Relaxed surfaces of Cs2Hf9N12 (P21/c)

Miller indices refer to the conventional cell with roughly a = 12.5 Å, b = 9.7 Å, c = 5.6 Å, beta = 90.0°. A slab's termination, or an adsorbate's site, needn't be the most stable one. Unless it was free, the lattice is the bulk crystal's, which may come from another functional.

A (12-1) slab (12 Cs, 54 Hf and 72 N atoms), relaxed in r2SCAN+rVV10 with the first 57 atoms held:
138
Lattice="13.8765 0 0 4.768 14.0141 0 0 0 27.623" pbc="T T F"
Cs 11.095 12.163 11.724
Hf 0 0 11.769
Cs 7.549 1.852 11.813
N 5.729 4.753 11.848
Cs 8.741 5.305 11.866
Hf 13.359 7.245 12.006
N 5.506 11.901 11.981
N 14.331 5.06 12.139
Hf 6.451 9.722 12.126
Hf 1.202 2.938 12.344
N 14.108 12.207 12.275
N 6.893 7.714 12.434
N 1.938 0.832 12.562
Hf 14.528 10.198 12.59
N 15.515 8.009 12.724
Hf 7.643 12.664 12.715
N 10.56 1.136 12.843
Hf 2.394 5.885 12.927
N 8.07 10.667 13.024
N 3.134 3.777 13.144
Hf 15.72 13.15 13.168
Hf 4.094 1.585 13.291
N 16.702 10.957 13.31
N 11.767 4.075 13.42
Hf 3.576 8.84 13.519
N 9.262 13.605 13.617
Hf 12.167 2.081 13.746
N 4.326 6.723 13.728
Hf 5.308 4.53 13.869
N 17.894 13.903 13.893
N 12.959 7.013 14.013
Hf 4.758 11.795 14.11
N 5.701 2.53 14.194
Hf 13.386 5.016 14.322
N 5.514 9.671 14.313
Hf 6.5 7.482 14.447
N 14.323 2.834 14.475
N 14.136 9.966 14.604
Hf 1.182 0.727 14.693
N 6.921 5.473 14.763
Hf 14.578 7.958 14.911
N 6.698 12.62 14.898
Hf 7.67 10.435 15.031
N 15.523 5.779 15.056
Cs 8.711 1.814 15.224
Cs 12.287 12.375 15.171
N 15.3 12.927 15.19
Hf 2.384 3.666 15.268
Cs 9.933 5.517 15.313
N 8.113 8.418 15.347
Cs 11.125 8.971 15.366
N 3.122 1.553 15.481
Hf 15.743 10.911 15.506
N 16.715 8.726 15.639
Hf 8.835 13.388 15.626
N 11.724 1.859 15.774
Hf 3.586 6.604 15.844
Cs 9.972 7.741 6.584
N 11.147 5.379 7.818
Hf 11.433 3.556 8.488
N 12.29 1.438 8.624
N 11.954 8.385 8.636
Hf 12.357 6.497 9.023
Hf 17.635 13.431 8.982
N 4.394 11.384 9.133
N 13.284 4.241 9.344
Hf 5.167 9.096 9.366
N 12.964 11.393 9.418
N 5.62 7.21 9.473
Hf 13.97 2.226 9.601
Hf 13.324 9.48 9.64
N 0.778 0.1 9.664
N 9.415 0.358 9.948
N 14.456 7.178 9.86
Hf 6.349 11.981 9.99
N 6.811 9.987 10.083
N 2.009 3.101 10.222
Hf 15.081 5.147 10.164
Hf 14.408 12.409 10.239
N 10.658 3.371 10.321
N 15.521 10.141 10.487
Hf 2.792 0.903 10.583
Hf 10.909 1.299 10.723
Hf 16.147 8.097 10.657
Cs 9.712 8.812 10.726
N 8.041 12.931 10.667
N 3.081 5.973 10.9
N 16.766 13.208 10.89
N 11.797 6.287 11.027
Hf 17.303 11.046 11.052
Hf 3.989 3.851 11.163
N 4.476 1.853 11.254
Hf 12.15 4.311 11.406
Hf 5.307 6.768 11.378
N 4.341 9.008 11.398
N 13.198 2.117 11.547
N 12.933 9.225 11.675
N 9.279 11.409 15.906
N 4.295 4.489 16.064
Hf 5.3 2.304 16.209
N 3.991 11.624 16.22
Hf 16.894 13.871 16.249
Hf 13.486 2.763 16.448
N 12.968 4.757 16.391
N 5.667 0.332 16.575
Hf 4.926 9.57 16.567
N 0.502 0.618 16.736
N 5.502 7.421 16.736
Hf 6.551 5.313 16.88
Hf 14.675 5.714 17.039
N 14.156 7.704 16.97
Hf 6.077 12.523 16.978
N 6.725 10.464 17.132
N 6.829 3.262 17.299
N 1.586 3.493 17.387
Hf 7.865 8.199 17.361
Hf 2.385 1.455 17.464
N 8.125 6.207 17.645
Hf 15.893 8.642 17.618
N 15.386 10.649 17.567
N 7.811 13.414 17.773
Hf 8.935 11.147 17.916
Hf 3.487 4.397 17.999
N 2.784 6.508 17.974
N 9.352 9.209 18.168
Hf 17.076 11.525 18.239
N 16.56 13.418 18.166
N 4.188 2.355 18.277
N 3.947 9.257 18.48
Hf 5.206 0.039 18.585
Hf 4.576 7.193 18.628
Cs 9.874 4.275 18.797
N 10.438 12.133 18.804
Cs 13.576 13.378 18.899
N 5.193 5.185 18.984
Hf 5.989 3.028 19.112
Cs 12.013 9.565 19.22
N 6.454 1.214 19.685

A (201) slab (12 Cs, 54 Hf and 72 N atoms), relaxed in r2SCAN+rVV10 with the first 48 atoms held:
138
Lattice="9.677 0 0 0 16.6254 0 0 0 29.1813" pbc="T T F"
Cs 3.592 9.319 12.42
Cs 8.431 9.142 12.531
Hf 3.229 13.295 13.112
Hf 9.67 13.308 13.13
N 1.614 11.996 13.227
N 4.846 12.018 13.248
Hf 6.455 13.332 13.15
N 8.058 12.034 13.257
N 1.613 15.053 13.408
N 4.838 15.058 13.411
N 8.065 15.063 13.417
Hf 0 0 13.533
Hf 6.451 0.014 13.538
Hf 3.226 16.611 13.529
N 1.612 1.562 13.649
N 4.839 1.567 13.655
N 8.064 1.572 13.658
N 1.619 4.592 13.809
N 4.831 4.607 13.819
N 8.063 4.63 13.84
Hf 0.007 3.317 13.936
Hf 3.222 3.294 13.916
Hf 6.448 3.33 13.955
Cs 1.246 7.483 14.535
Cs 6.085 7.307 14.646
Hf 1.609 11.46 15.227
Hf 4.846 11.473 15.246
N 3.225 10.16 15.342
Hf 8.061 11.496 15.265
N 6.458 10.198 15.372
N 9.67 10.183 15.363
N 0.001 13.222 15.526
N 3.225 13.218 15.523
N 6.451 13.228 15.532
Hf 1.613 14.775 15.644
Hf 4.839 14.79 15.648
Hf 8.064 14.804 15.653
N -0.001 16.357 15.77
N 3.226 16.352 15.764
N 6.452 16.362 15.773
N 0.007 2.772 15.934
N 3.219 2.756 15.924
Hf 1.616 1.458 16.031
N 6.452 2.794 15.955
Hf 4.831 1.481 16.051
Hf 8.068 1.495 16.07
Cs 3.592 5.648 16.651
Cs 8.431 5.471 16.761
Cs 3.286 13.558 7.913
N 1.642 15.809 8.996
N 4.816 15.814 8.999
N 8.064 15.834 9.006
Hf 0.007 0.452 9.151
Hf 3.227 0.505 9.192
Hf 6.449 0.457 9.154
N 1.608 2.136 9.231
N 4.848 2.14 9.235
N 8.064 2.143 9.24
Hf 3.229 3.691 9.479
Hf 6.457 3.695 9.483
Hf 9.674 3.684 9.477
N 1.616 5.089 9.505
N 4.841 5.103 9.515
N 8.066 5.123 9.506
N 1.622 8.158 9.489
N 4.864 8.19 9.533
N 8.081 8.253 9.622
Hf 0.002 7.032 9.701
Hf 3.247 7.022 9.669
Hf 6.479 7.052 9.74
Cs 6.24 10.877 9.79
Cs 0.85 10.945 9.906
Hf 1.606 15.108 11.003
Hf 4.847 15.112 11.009
Hf 8.065 15.071 10.954
N 0.009 13.834 11.121
N 3.225 13.833 11.075
N 6.444 13.845 11.13
N 0 0.247 11.273
N 3.227 0.25 11.293
N 6.453 0.253 11.275
Hf 1.612 1.83 11.489
Hf 4.841 1.838 11.493
Hf 8.064 1.828 11.487
N 3.228 3.423 11.551
N 6.459 3.428 11.555
N 9.672 3.423 11.552
N 0.014 6.494 11.718
N 3.225 6.483 11.697
Hf 1.623 5.227 11.825
Hf 4.838 5.247 11.846
N 6.461 6.515 11.755
Hf 8.075 5.246 11.867
Hf 0 9.543 17.336
Hf 3.237 9.544 17.314
N 1.623 8.275 17.426
Hf 6.461 9.563 17.356
N 4.853 8.296 17.463
N 8.064 8.307 17.484
N 1.62 11.362 17.627
N 4.833 11.367 17.63
N 8.067 11.367 17.63
Hf 0.003 12.952 17.688
Hf 3.226 12.962 17.694
Hf 6.451 12.96 17.693
N 1.614 14.537 17.906
N 4.839 14.543 17.909
N 8.066 14.54 17.888
N 1.605 0.945 18.051
N 4.847 0.956 18.061
N 8.064 0.957 18.106
Hf 0.008 16.303 18.173
Hf 3.227 16.345 18.228
Hf 6.445 16.307 18.178
Cs 5.689 3.845 19.276
Cs 1.401 3.913 19.391
Hf 1.641 7.738 19.441
Hf 4.84 7.758 19.48
Hf 8.086 7.768 19.512
N 3.243 6.537 19.559
N 0.025 6.6 19.649
N 6.46 6.632 19.692
N 0.002 9.687 19.667
N 3.228 9.667 19.676
N 6.454 9.7 19.676
Hf 1.618 11.094 19.698
Hf 4.836 11.106 19.704
Hf 8.068 11.099 19.702
N 0.01 12.65 19.946
N 3.225 12.647 19.941
N 6.447 12.654 19.951
Hf 1.61 14.333 20.027
Hf 4.846 14.338 20.03
Hf 8.065 14.285 19.989
N 3.226 15.581 20.175
N 6.48 15.606 20.185
N 9.655 15.601 20.182
Cs 8.125 1.232 21.269

A (201) slab (12 Cs, 54 Hf and 72 N atoms), relaxed in r2SCAN+rVV10 with the first 46 atoms held:
138
Lattice="9.677 0 0 0 16.6254 0 0 0 28.4899" pbc="T T F"
Cs 3.592 9.319 12.42
Cs 8.431 9.142 12.531
Hf 3.229 13.295 13.112
Hf 9.67 13.308 13.13
N 1.614 11.996 13.227
N 4.846 12.018 13.248
Hf 6.455 13.332 13.15
N 8.058 12.034 13.257
N 1.613 15.053 13.408
N 4.838 15.058 13.411
N 8.065 15.063 13.417
Hf 0 0 13.533
Hf 6.451 0.014 13.538
Hf 3.226 16.611 13.529
N 1.612 1.562 13.649
N 4.839 1.567 13.655
N 8.064 1.572 13.658
N 1.619 4.592 13.809
N 4.831 4.607 13.819
N 8.063 4.63 13.84
Hf 0.007 3.317 13.936
Hf 3.222 3.294 13.916
Hf 6.448 3.33 13.955
Cs 1.246 7.483 14.535
Cs 6.085 7.307 14.646
Hf 1.609 11.46 15.227
Hf 4.846 11.473 15.246
N 3.225 10.16 15.342
Hf 8.061 11.496 15.265
N 6.458 10.198 15.372
N 9.67 10.183 15.363
N 0.001 13.222 15.526
N 3.225 13.218 15.523
N 6.451 13.228 15.532
Hf 1.613 14.775 15.644
Hf 4.839 14.79 15.648
Hf 8.064 14.804 15.653
N -0.001 16.357 15.77
N 3.226 16.352 15.764
N 6.452 16.362 15.773
N 0.007 2.772 15.934
N 3.219 2.756 15.924
Hf 1.616 1.458 16.031
N 6.452 2.794 15.955
Hf 4.831 1.481 16.051
Hf 8.068 1.495 16.07
Cs 9.264 13.581 7.932
Cs 3.556 13.481 8.048
N 1.606 15.755 8.944
N 4.822 15.801 8.991
N 8.074 15.813 8.991
Hf 0.011 0.498 9.191
Hf 3.209 0.486 9.184
Hf 6.446 0.462 9.163
N 1.61 2.123 9.203
N 4.843 2.13 9.219
N 8.059 2.137 9.223
Hf 3.228 3.676 9.475
Hf 6.453 3.688 9.481
Hf 9.673 3.688 9.479
N 1.615 5.084 9.504
N 4.838 5.104 9.505
N 8.064 5.122 9.5
N 1.622 8.142 9.469
N 4.858 8.194 9.538
N 8.071 8.248 9.615
Hf 3.248 7.005 9.665
Hf 6.471 7.039 9.736
Hf 9.671 7.024 9.695
Cs 6.254 10.813 9.915
Cs 1.144 10.878 10.133
Hf 1.607 15.13 11.019
Hf 4.847 15.137 11.035
Hf 8.053 15.14 11.036
N 3.225 13.829 11.075
N 9.668 13.835 11.084
N 6.45 13.857 11.129
N 3.223 0.239 11.284
N 9.675 0.243 11.288
N 6.45 0.257 11.274
Hf 1.611 1.82 11.487
Hf 4.835 1.824 11.487
Hf 8.066 1.832 11.49
N 3.229 3.42 11.545
N 6.453 3.429 11.551
N 9.67 3.429 11.551
N 0.013 6.496 11.71
N 3.224 6.482 11.691
N 6.458 6.511 11.748
Hf 1.621 5.221 11.827
Hf 4.836 5.237 11.848
Hf 8.074 5.244 11.872
Cs 3.503 5.505 16.843
Cs 8.397 5.253 17.04
Hf 3.232 9.517 17.317
Hf 9.669 9.522 17.336
N 1.616 8.267 17.443
Hf 6.456 9.537 17.354
N 4.844 8.277 17.468
N 8.06 8.286 17.481
N 1.615 11.368 17.62
N 4.836 11.366 17.626
N 8.064 11.372 17.631
Hf 3.225 12.947 17.69
Hf 0.001 12.955 17.693
Hf 6.45 12.955 17.698
N 1.614 14.532 17.894
N 4.836 14.532 17.897
N 8.065 14.539 17.899
N 1.613 0.953 18.051
N 4.842 0.957 18.06
N 8.054 0.968 18.073
Hf 6.452 16.338 18.217
Hf 3.225 16.35 18.227
Hf 9.674 16.359 18.232
Hf 1.618 7.749 19.474
Hf 4.84 7.727 19.492
Hf 8.065 7.756 19.52
Cs 5.98 3.588 19.596
N 0.01 6.605 19.699
N 3.216 6.566 19.659
N 6.458 6.595 19.667
N 0.001 9.687 19.661
N 3.223 9.676 19.664
N 6.453 9.683 19.677
Hf 1.614 11.089 19.69
Hf 4.835 11.087 19.699
Hf 8.067 11.099 19.702
Cs 1.378 3.89 19.852
N 0.003 12.639 19.925
N 3.225 12.635 19.919
N 6.448 12.638 19.925
Hf 1.612 14.326 20.027
Hf 4.837 14.327 20.03
Hf 8.064 14.331 20.032
N 0.001 15.568 20.159
N 3.225 15.566 20.158
N 6.449 15.567 20.155

A (120) slab (12 Cs, 54 Hf and 72 N atoms), relaxed in r2SCAN+rVV10 with the first 46 atoms held:
138
Lattice="5.601 0 0 -0.6109 26.9133 0 0 0 29.4536" pbc="T T F"
Hf 3.431 7.951 12.717
Hf 0.32 21.459 12.705
N 0.631 12.309 12.771
N 3.125 25.778 12.765
N 5.293 7.107 13.047
N 2.189 20.611 13.035
Hf 2.489 11.124 13.227
Hf 4.996 24.607 13.217
N 2.804 1.684 13.415
N -0.302 15.136 13.402
Cs 1.347 4.595 13.621
Cs 0.842 17.995 13.643
Hf 4.67 0.847 13.738
N 4.36 9.953 13.678
Hf 1.564 14.298 13.724
N 1.253 23.422 13.674
Hf 0.631 8.534 14.229
Hf 3.121 22.037 14.203
N 3.43 12.897 14.273
N 0.324 26.353 14.272
N 4.989 21.186 14.528
N 2.492 7.686 14.55
Hf 5.295 11.717 14.727
Hf 2.19 25.174 14.727
N 0.001 2.247 14.926
N 2.498 15.748 14.903
N 1.56 10.537 15.18
Hf 4.359 14.9 15.225
N 4.055 23.994 15.182
Hf 1.869 1.397 15.25
Hf 3.426 9.136 15.729
Hf 0.32 22.587 15.716
N 3.737 0.012 15.78
Cs 4.148 5.439 15.81
N 0.63 13.481 15.776
Cs 3.643 18.839 15.832
N 2.186 21.75 16.039
N 5.292 8.298 16.052
Hf 2.501 12.31 16.227
Hf 4.984 25.74 16.237
N 2.801 2.823 16.419
N -0.303 16.327 16.406
Hf 4.67 1.974 16.749
N 4.359 11.125 16.683
Hf 1.559 15.483 16.737
N 1.254 24.569 16.688
Hf 0.734 6.606 8.228
Cs 0.936 16.079 8.166
N 2.442 5.661 8.34
Hf 3.255 19.974 8.275
N 4.937 18.977 8.443
N 3.629 10.636 8.519
N 0.53 24.022 8.513
Cs 1.169 2.706 8.626
N 0.086 0.026 8.949
Hf 5.253 9.547 8.852
Hf 2.143 22.93 8.858
N 2.544 13.59 8.968
N 1.539 8.237 9.263
Hf 4.156 12.552 9.292
N 4.051 21.626 9.269
Hf 1.088 25.922 9.3
Hf 3.4 6.87 9.594
Hf 0.318 20.227 9.654
N 5.36 6.032 9.861
N 0.636 11.093 9.883
N 2.268 19.424 9.908
N 3.124 24.513 9.863
Hf 2.484 9.989 10.081
Hf 4.974 23.399 10.071
N 2.764 0.527 10.333
N 5.257 13.992 10.352
Hf 1.52 13.178 10.613
Hf 4.028 26.619 10.585
N 4.404 8.862 10.672
N 1.296 22.291 10.678
Cs 3.914 16.99 10.84
Cs 3.92 3.559 11.116
Hf 0.643 7.361 11.206
Hf 3.155 20.792 11.241
N 3.444 11.767 11.262
N 0.344 25.215 11.257
N 2.523 6.566 11.477
N 5.028 20.001 11.523
Hf 5.327 10.577 11.771
Hf 2.23 24.042 11.767
N 5.572 1.112 11.898
N 2.482 14.528 11.929
Hf 1.847 0.337 12.17
N 1.574 9.396 12.202
Hf 4.352 13.744 12.198
N 4.074 22.857 12.186
N 0.916 0.577 17.267
Hf 0.639 9.69 17.255
N 3.416 14.038 17.251
Hf 3.143 23.097 17.283
N 2.508 8.906 17.525
N 5.019 22.322 17.555
Hf 5.264 12.857 17.683
Hf 2.149 26.305 17.687
N -0.038 3.433 17.931
N 2.467 16.868 17.976
Hf 1.835 2.642 18.212
N 1.546 11.667 18.192
Hf 4.347 16.073 18.248
N 4.035 25.132 18.197
Cs 1.07 19.875 18.338
Cs 1.076 6.444 18.613
N 3.694 1.143 18.775
Hf 3.47 10.256 18.84
N 0.586 14.572 18.781
Hf 0.351 23.728 18.869
N 5.334 9.442 19.101
N 2.226 22.907 19.121
Hf 0.016 0.035 19.382
Hf 2.506 13.445 19.372
N 2.722 4.01 19.545
N 4.354 12.34 19.571
N -0.37 17.402 19.593
N 1.255 25.834 19.591
Hf 4.672 3.206 19.8
Hf 1.59 16.564 19.859
N 0.939 1.808 20.184
Hf 0.834 10.881 20.161
N 3.451 15.196 20.19
Hf 3.291 24.425 20.153
N 2.446 9.844 20.486
N 4.904 23.408 20.505
Hf 2.847 0.504 20.595
Hf -0.263 13.887 20.601
Cs 3.821 20.728 20.828
N 1.362 12.797 20.934
N 3.849 26.325 20.941
N 0.053 4.457 21.011
N 2.548 17.773 21.113
Hf 1.735 3.46 21.178
Hf 4.256 16.828 21.225
Cs 4.054 7.355 21.288

A (11-1) slab (12 Cs, 54 Hf and 72 N atoms), relaxed in r2SCAN+rVV10 with the first 51 atoms held:
138
Lattice="11.181 0 0 -2.9587 13.5574 0 0 0 29.694" pbc="T T F"
Cs 8.726 8.381 12.524
N 4.65 3.003 12.68
N 10.24 2.99 12.684
Hf -1.098 12.19 12.716
Hf 4.484 12.239 12.696
N 2.63 11.398 13.043
N 8.215 11.352 13.06
Hf 2.785 1.828 13.16
Hf 8.375 1.828 13.16
N -0.019 5.815 13.277
N 5.577 5.861 13.26
N 0.92 0.653 13.64
N 6.511 0.666 13.636
Hf 3.708 5.023 13.604
Hf 9.308 4.974 13.624
Cs 5.066 8.832 13.796
N 1.851 3.607 14.179
N 7.44 3.607 14.178
Hf 7.278 12.798 14.209
Hf 1.691 12.85 14.196
N -0.169 11.992 14.549
N 5.409 11.989 14.542
Hf 5.58 2.448 14.647
Hf -0.017 2.426 14.667
N 8.374 6.427 14.78
N 2.78 6.47 14.757
Cs 1.633 9.303 14.952
N 3.711 1.275 15.132
N 9.303 1.262 15.137
Hf 0.91 5.609 15.103
Hf 6.513 5.611 15.11
N 4.642 4.221 15.673
N 10.234 4.209 15.678
Hf -1.104 13.432 15.706
Hf 4.474 13.429 15.7
Cs -1.827 9.738 15.858
N 2.612 12.614 16.03
Hf 2.781 3.057 16.143
N 8.206 12.57 16.052
Hf 8.365 3.035 16.163
N -0.025 7.049 16.261
N 5.578 7.052 16.268
N 0.913 1.876 16.631
N 6.505 1.876 16.631
Hf 3.708 6.243 16.601
Hf 9.295 6.191 16.614
Cs 5.92 10.208 17.014
Hf 4.637 0.51 17.186
Hf 10.236 0.461 17.205
N 1.844 4.83 17.17
N 7.434 4.818 17.174
Hf 1.563 10.701 8.272
Hf 7.167 10.724 8.271
N 5.45 9.806 8.365
N 1.651 1.213 8.467
N 7.234 1.194 8.456
N -0.121 9.721 8.472
Cs 4.33 6.978 8.739
Cs 8.985 6.992 8.657
Hf 0.034 0.125 8.818
Hf 5.614 0.114 8.819
N 2.74 4.145 8.866
N 8.336 4.108 8.856
Hf 6.703 3.138 9.184
Hf 1.113 3.166 9.177
N 0.765 12.368 9.262
N 6.37 12.388 9.26
Hf 4.503 11.001 9.641
Hf -1.086 10.993 9.659
N 4.641 1.688 9.815
N 10.233 1.688 9.821
N 2.557 10.191 9.908
N 8.142 10.193 9.923
Hf 2.789 0.6 10.036
Hf 8.383 0.601 10.023
N 0.028 4.603 10.249
N 5.617 4.597 10.213
Hf 3.748 3.796 10.517
Hf 9.349 3.792 10.519
N -2.077 13.049 10.66
N 3.509 13.056 10.655
Cs 1.076 7.704 10.848
N 1.836 2.403 11.196
N 7.427 2.411 11.192
Hf 1.672 11.548 11.234
Hf 7.252 11.569 11.224
N -0.203 10.744 11.543
N 5.385 10.808 11.516
Hf -0.04 1.239 11.712
Hf 5.551 1.262 11.703
N 2.797 5.194 11.793
N 8.422 5.226 11.788
Hf 6.533 4.508 12.038
Hf 0.933 4.413 12.082
N 3.7 0.075 12.176
N 9.298 0.075 12.18
N -0.182 13.249 17.525
N 5.405 13.203 17.533
Hf 0.016 3.647 17.595
Hf 5.602 3.656 17.589
N 2.81 7.707 17.77
N 8.387 7.652 17.783
N 3.711 2.491 18.124
N 9.304 2.466 18.142
Hf 6.531 6.844 18.085
Hf 0.933 6.9 18.068
Cs 2.205 10.72 18.458
N -0.917 5.404 18.662
N 4.671 5.41 18.658
Hf 1.808 1.098 18.805
Hf 7.404 1.077 18.786
N 5.542 0.292 19.071
N 11.115 0.276 19.087
Hf 2.747 4.317 19.266
Hf 8.342 4.292 19.284
N 0.053 8.309 19.365
N 5.644 8.252 19.393
N 0.907 3.19 19.512
N 6.495 3.189 19.513
Hf 9.284 7.473 19.646
Hf 3.695 7.469 19.663
Hf 4.437 1.804 20.055
Hf 10.03 1.772 20.098
N 1.822 6.099 20.051
N 7.423 6.071 20.068
Cs -0.988 11.356 20.228
Cs 6.509 11.548 20.256
N 2.858 0.735 20.448
N 8.406 0.716 20.484
Hf -0.072 4.782 20.491
Hf 5.513 4.78 20.494
N 3.892 3.701 20.85
N 9.497 3.683 20.859
N 2.716 8.748 20.858
N 8.32 8.726 20.869
Hf 6.632 7.735 21.034
Hf 1.025 7.765 21.016
Cs 3.22 12.679 21.889

A (110) slab (8 Cs, 36 Hf and 48 N atoms), relaxed in r2SCAN+rVV10 with the first 40 atoms held:
92
Lattice="5.601 0 0 -0.3055 15.8529 0 0 0 31.379" pbc="T T F"
Hf 0.626 14.67 12.411
N 0.935 3.954 12.519
N 1.864 0.975 12.781
Hf 1.869 6.11 12.9
N 2.494 13.951 12.969
Hf 2.8 2.954 13.291
N 2.801 7.809 13.614
Hf 3.426 15.651 13.683
N 3.737 4.932 13.802
N 4.666 1.953 14.064
Hf 4.67 7.09 14.172
N 5.295 14.928 14.236
Cs 1.148 11.617 14.297
Hf -0.006 3.927 14.577
N 0.003 8.807 14.88
Hf 0.931 0.756 14.976
N 0.936 5.918 15.08
N 1.865 2.933 15.344
Hf 1.87 8.096 15.428
N 2.797 0.045 15.524
Hf 2.794 4.912 15.855
N 2.803 9.821 16.145
Cs 3.948 13.049 16.155
Hf 3.737 1.725 16.27
N 3.735 6.909 16.353
N 4.665 3.917 16.621
Hf 4.665 9.1 16.694
N -0.003 1.01 16.827
Hf 0 5.907 17.124
N 0.003 10.804 17.421
Hf 0.936 2.714 17.553
N 0.936 7.897 17.627
N 1.865 4.905 17.895
Hf 1.864 10.09 17.978
N 2.798 1.993 18.103
Cs 1.347 14.618 18.092
Hf 2.807 6.903 18.393
N 2.804 11.769 18.724
Hf 3.731 3.718 18.82
N 3.736 8.881 18.904
Cs 3.897 6.475 7.867
Hf 2.612 15.041 8.363
N 2.918 3.976 8.507
Hf 3.538 12.012 8.566
N 3.87 0.921 8.805
N 5.21 11.125 9.024
N 4.279 13.927 9.047
Hf 4.519 3.08 9.18
Hf 0.006 0.043 9.541
N -0.05 4.856 9.694
Hf 0.592 12.709 9.816
Cs 1.198 8.431 10.007
N 0.91 1.981 10.081
Hf 1.832 4.156 10.162
N 1.635 14.868 10.23
N 2.526 11.95 10.274
Hf 2.758 1.052 10.737
N 2.773 5.868 11.032
N 3.754 3 11.199
Hf 3.434 13.654 11.182
Hf 4.641 5.181 11.544
N 4.409 15.836 11.518
N 5.317 12.936 11.673
Hf 0.022 1.99 12.049
Cs 4.158 10.028 12.068
N 0.004 6.848 12.334
N 4.676 5.948 19.123
Hf 4.657 11.091 19.251
N -0.004 3.035 19.351
Hf -0.031 7.859 19.665
N -0.006 12.776 19.996
Hf 0.959 4.669 20.139
N 0.928 9.88 20.198
N 1.856 6.882 20.442
N 2.828 4.008 20.638
Hf 1.873 12 20.595
Cs 4.301 0.664 20.758
Hf 2.864 8.913 21.129
N 3.785 10.808 21.341
Hf 3.773 5.696 21.511
N 4.683 7.903 21.586
N 2.683 13.602 21.629
Hf 4.671 12.944 21.79
N 0.051 5.006 21.947
Hf 0.087 9.85 22.148
Hf 1.096 6.732 22.557
N 0.726 11.783 22.633
N 1.66 8.752 22.753
N -0.011 14.475 22.789
N 2.704 5.816 23.153
Hf 1.554 13.515 23.273
Cs 1.796 3.075 23.466
